Relaxed surfaces of CaMgGa3 (I-4m2)

Miller indices refer to the conventional cell with roughly a = 4.3 Å, c = 11.6 Å. A slab's termination, or an adsorbate's site, needn't be the most stable one. Unless it was free, the lattice is the bulk crystal's, which may come from another functional.

A (001) slab (4 Ca, 12 Ga and 4 Mg atoms), relaxed in RPBE with the first 6 atoms held:
20
Lattice="4.3541 0 0 0 8.7082 0 0 0 26.7186" pbc="T T F"
Ga 0 0 12.096
Ga 0 4.354 12.096
Ca 2.177 2.177 13.359
Ca 2.177 6.531 13.359
Ga 0 0 14.623
Ga 0 4.354 14.623
Ca 0 0 7.873
Ga 2.177 2.156 8.596
Ga 2.177 6.552 8.596
Mg 2.177 4.354 10.328
Ga 0 2.193 10.433
Ga 0 6.516 10.433
Mg 2.177 0 10.484
Ga 2.177 0 16.226
Mg 0 2.246 16.324
Ga 2.177 4.354 16.3
Mg 0 6.462 16.324
Ga 2.177 2.201 18.139
Ga 2.177 6.507 18.139
Ca 0 0 18.843

A (001) slab with Cl added as an adsorbate (8 Ca, 1 Cl, 24 Ga and 8 Mg atoms), relaxed in RPBE with the first 26 atoms held:
41
Lattice="8.7082 0 0 0 8.7082 0 0 0 26.7186" pbc="T T F"
Ca 0 0 6.623
Ca 4.354 0 6.623
Ga 2.177 2.156 7.346
Ga 6.531 2.156 7.346
Ga 2.177 6.552 7.346
Ga 6.531 6.552 7.346
Mg 2.177 4.354 9.078
Mg 6.531 4.354 9.078
Mg 2.177 0 9.234
Mg 6.531 0 9.234
Ga 0 2.193 9.183
Ga 4.354 2.193 9.183
Ga 0 6.516 9.183
Ga 4.354 6.516 9.183
Ga 0 0 10.846
Ga 4.354 0 10.846
Ga 0 4.354 10.846
Ga 4.354 4.354 10.846
Ca 2.177 2.177 12.109
Ca 6.531 2.177 12.109
Ca 2.177 6.531 12.109
Ca 6.531 6.531 12.109
Ga 0 0 13.373
Ga 4.354 0 13.373
Ga 0 4.354 13.373
Ga 4.354 4.354 13.373
Ga 6.531 8.604 14.836
Ga 2.177 4.416 14.915
Ga 6.531 4.559 14.907
Ga 2.177 8.518 14.949
Mg 4.413 6.497 15.137
Mg 8.648 6.498 15.137
Mg 4.733 2.226 15.216
Mg 8.329 2.225 15.218
Ga 2.178 2.133 16.276
Ga 2.176 6.305 16.808
Ga 6.53 6.886 17.028
Ga 6.531 1.292 17.208
Ca 0.362 8.58 18.03
Ca 3.986 8.59 18.017
Cl 2.181 0.303 19.944

A (001) slab with Cl added as an adsorbate (8 Ca, 1 Cl, 24 Ga and 8 Mg atoms), relaxed in RPBE with the first 26 atoms held:
41
Lattice="8.7082 0 0 0 8.7082 0 0 0 26.7186" pbc="T T F"
Ca 0 0 6.626
Ca 4.354 0 6.626
Ga 2.177 2.201 7.329
Ga 6.531 2.201 7.329
Ga 2.177 6.507 7.329
Ga 6.531 6.507 7.329
Mg 0 2.246 9.144
Mg 4.354 2.246 9.144
Mg 0 6.462 9.144
Mg 4.354 6.462 9.144
Ga 2.177 0 9.242
Ga 6.531 0 9.242
Ga 2.177 4.354 9.168
Ga 6.531 4.354 9.168
Ga 0 0 10.846
Ga 4.354 0 10.846
Ga 0 4.354 10.846
Ga 4.354 4.354 10.846
Ca 2.177 2.177 12.109
Ca 6.531 2.177 12.109
Ca 2.177 6.531 12.109
Ca 6.531 6.531 12.109
Ga 0 0 13.373
Ga 4.354 0 13.373
Ga 0 4.354 13.373
Ga 4.354 4.354 13.373
Ga 4.555 2.188 14.944
Ga 8.508 2.188 14.944
Mg 2.177 8.293 14.999
Mg 2.177 4.575 15.052
Ga 4.432 6.505 15.114
Ga 8.631 6.505 15.114
Mg 6.531 8.644 15.056
Mg 6.531 4.425 15.203
Ga 2.177 2.068 16.1
Ga 6.531 2.12 16.911
Ga 2.177 6.406 17.101
Ga 6.531 6.636 17.099
Ca 0.201 0.146 17.824
Ca 4.153 0.146 17.824
Cl 2.177 0.838 19.56

A (001) slab with Cl added as an adsorbate (8 Ca, 1 Cl, 24 Ga and 8 Mg atoms), relaxed in RPBE with the first 26 atoms held:
41
Lattice="8.7082 0 0 0 8.7082 0 0 0 26.7186" pbc="T T F"
Ca 0 0 6.623
Ca 4.354 0 6.623
Ga 2.177 2.156 7.346
Ga 6.531 2.156 7.346
Ga 2.177 6.552 7.346
Ga 6.531 6.552 7.346
Mg 2.177 4.354 9.078
Mg 6.531 4.354 9.078
Mg 2.177 0 9.234
Mg 6.531 0 9.234
Ga 0 2.193 9.183
Ga 4.354 2.193 9.183
Ga 0 6.516 9.183
Ga 4.354 6.516 9.183
Ga 0 0 10.846
Ga 4.354 0 10.846
Ga 0 4.354 10.846
Ga 4.354 4.354 10.846
Ca 2.177 2.177 12.109
Ca 6.531 2.177 12.109
Ca 2.177 6.531 12.109
Ca 6.531 6.531 12.109
Ga 0 0 13.373
Ga 4.354 0 13.373
Ga 0 4.354 13.373
Ga 4.354 4.354 13.373
Ga 2.173 0 14.988
Ga 6.536 0 14.988
Mg 4.354 2.224 15.049
Ga 2.17 4.354 15.005
Ga 6.538 4.354 15.005
Mg 4.354 6.484 15.049
Mg 0 2.217 15.101
Mg 0 6.491 15.101
Ga 2.212 2.239 16.879
Ga 6.496 2.239 16.879
Ga 2.212 6.47 16.879
Ga 6.496 6.47 16.879
Ca 4.354 0 17.704
Ca 0 0 17.984
Cl 0 0 20.457

A (001) slab (8 Ca, 24 Ga and 8 Mg atoms), relaxed in RPBE with the first 26 atoms held:
40
Lattice="8.7082 0 0 0 8.7082 0 0 0 26.7186" pbc="T T F"
Ca 0 0 6.623
Ca 4.354 0 6.623
Ga 2.177 2.156 7.346
Ga 6.531 2.156 7.346
Ga 2.177 6.552 7.346
Ga 6.531 6.552 7.346
Mg 2.177 4.354 9.078
Mg 6.531 4.354 9.078
Mg 2.177 0 9.234
Mg 6.531 0 9.234
Ga 0 2.193 9.183
Ga 4.354 2.193 9.183
Ga 0 6.516 9.183
Ga 4.354 6.516 9.183
Ga 0 0 10.846
Ga 4.354 0 10.846
Ga 0 4.354 10.846
Ga 4.354 4.354 10.846
Ca 2.177 2.177 12.109
Ca 6.531 2.177 12.109
Ca 2.177 6.531 12.109
Ca 6.531 6.531 12.109
Ga 0 0 13.373
Ga 4.354 0 13.373
Ga 0 4.354 13.373
Ga 4.354 4.354 13.373
Ga 2.177 0.001 14.979
Ga 2.177 4.352 15.026
Ga 6.531 4.358 15.025
Ga 6.531 8.705 14.981
Mg 4.362 2.246 15.079
Mg 8.7 2.246 15.079
Mg 4.356 6.461 15.076
Mg 8.706 6.46 15.076
Ga 2.177 2.196 16.908
Ga 6.531 2.217 16.919
Ga 2.177 6.51 16.912
Ga 6.531 6.49 16.915
Ca 4.369 8.706 17.613
Ca 8.693 8.706 17.613
